Relaxed crystal structures

Hf2Ni2AlSb (I-42d), relaxed in r2SCAN:
{"group": "I-42d", "cell": {"a": 5.984, "c": 11.969}, "sites": [["Al", "4a", 0, 0, 0], ["Sb", "4b", 0, 0, 0.5], ["Hf", "8c", 0, 0, 0.2436], ["Ni", "8d", 0.2467, 0.25, 0.125]]}

NiHf6Te8 (R-3), relaxed in r2SCAN:
{"group": "R-3", "cell": {"a": 11.382, "c": 13.042}, "sites": [["Ni", "3a", 0, 0, 0], ["Hf", "18f", 0.1776, 0.0191, 0.1123], ["Te", "18f", 0.2884, 0.3135, 0.0856], ["Te", "6c", 0, 0, 0.2805]]}

NiRuSb6 (Pn-3), relaxed in r2SCAN:
{"group": "Pn-3", "origin": 1, "cell": {"a": 9.227}, "sites": [["Ni", "4b", 0.25, 0.25, 0.25], ["Ru", "4c", 0.75, 0.75, 0.75], ["Sb", "24h", 0.0011, 0.3379, 0.1562]]}

FeNiSb6 (Pn-3), relaxed in r2SCAN:
{"group": "Pn-3", "origin": 1, "cell": {"a": 9.097}, "sites": [["Ni", "4b", 0.25, 0.25, 0.25], ["Fe", "4c", 0.75, 0.75, 0.75], ["Sb", "24h", 0.9964, 0.3349, 0.1582]]}

FeNiSb6 (Pn-3), relaxed in r2SCANh:
{"group": "Pn-3", "origin": 1, "cell": {"a": 9.06}, "sites": [["Ni", "4b", 0.25, 0.25, 0.25], ["Fe", "4c", 0.75, 0.75, 0.75], ["Sb", "24h", 0.9967, 0.3352, 0.1581]]}

NiGeSb2 (P21/c), relaxed in r2SCAN:
{"group": "P2_1/n", "cell": {"a": 8.873, "b": 8.938, "c": 8.771, "beta": 90.04}, "sites": [["Ni", "4e", 0.2454, 0.2479, 0.2438], ["Ni", "4e", 0.7551, 0.2531, 0.2531], ["Ge", "4e", 0.3348, 0.1578, -0.0005], ["Sb", "4e", 0.347, 0.8521, 0.0008], ["Ge", "4e", -0.0016, 0.3359, 0.1626], ["Sb", "4e", -0.0015, 0.344, 0.8516], ["Sb", "4e", 0.1604, -0.0029, 0.3319], ["Sb", "4e", 0.8393, 0.0001, 0.3318]]}

Hf2NiRuSb2 (I-42d), relaxed in r2SCAN:
{"group": "I-42d", "cell": {"a": 6.184, "c": 12.343}, "sites": [["Ni", "4a", 0, 0, 0], ["Ru", "4b", 0, 0, 0.5], ["Hf", "8d", 0.2479, 0.25, 0.125], ["Sb", "8d", 0.7551, 0.25, 0.125]]}

Hf2Ni2InSb (I-42d), relaxed in r2SCAN:
{"group": "I-42d", "cell": {"a": 6.07, "c": 12.166}, "sites": [["In", "4a", 0, 0, 0], ["Sb", "4b", 0, 0, 0.5], ["Hf", "8c", 0, 0, 0.2454], ["Ni", "8d", 0.2603, 0.25, 0.125]]}
